Relaxed crystal structures

NaSc4P4 (P4/nmm), relaxed in r2SCAN:
{"group": "P4/nmm", "origin": 2, "cell": {"a": 3.744, "c": 27.229}, "sites": [["Sc", "2c", 0.25, 0.25, 0.0487], ["P", "2c", 0.25, 0.25, 0.147], ["Sc", "2c", 0.25, 0.25, 0.2432], ["P", "2c", 0.25, 0.25, 0.3464], ["Na", "2c", 0.25, 0.25, 0.45], ["P", "2c", 0.25, 0.25, 0.9512], ["Sc", "2c", 0.25, 0.25, 0.8546], ["P", "2c", 0.25, 0.25, 0.756], ["Sc", "2c", 0.25, 0.25, 0.6629]]}

NaSc4P4 (I4/mmm), relaxed in r2SCAN:
{"group": "I4/mmm", "cell": {"a": 3.731, "c": 27.473}, "sites": [["Na", "2a", 0, 0, 0], ["P", "4e", 0, 0, 0.1002], ["Sc", "4e", 0, 0, 0.2016], ["P", "4e", 0, 0, 0.2978], ["Sc", "4e", 0, 0, 0.3903]]}

CaSc4P4 (I4/mmm), relaxed in r2SCAN:
{"group": "I4/mmm", "cell": {"a": 3.745, "c": 27.422}, "sites": [["Ca", "2a", 0, 0, 0], ["P", "4e", 0, 0, 0.1017], ["Sc", "4e", 0, 0, 0.2018], ["P", "4e", 0, 0, 0.2982], ["Sc", "4e", 0, 0, 0.3915]]}

SrSc3P3 (Pmma), relaxed in r2SCAN:
{"group": "Pmma", "cell": {"a": 7.504, "b": 11.402, "c": 3.754}, "sites": [["Sr", "2e", 0.25, 0, 0.1202], ["P", "4k", 0.25, 0.259, -0.0043], ["Sc", "2f", 0.25, 0.5, -0.0007], ["Sc", "4h", 0, 0.276, 0.5], ["P", "2d", 0, 0.5, 0.5]]}

CaSc2P2 (I4/mmm), relaxed in r2SCAN:
{"group": "I4/mmm", "cell": {"a": 3.737, "c": 16.78}, "sites": [["Ca", "2a", 0, 0, 0], ["P", "4e", 0, 0, 0.1673], ["Sc", "4e", 0, 0, 0.3242]]}

Sc7P3 (P63mc), relaxed in PBEsol:
{"group": "P6_3mc", "cell": {"a": 8.904, "c": 5.539}, "sites": [["Sc", "2b", "1/3", "2/3", 0.03], ["Sc", "6c", 0.1238, 0.8762, 0.2183], ["Sc", "6c", 0.5332, 0.4668, -0.0262], ["P", "6c", 0.8086, 0.1914, 0.2647]]}
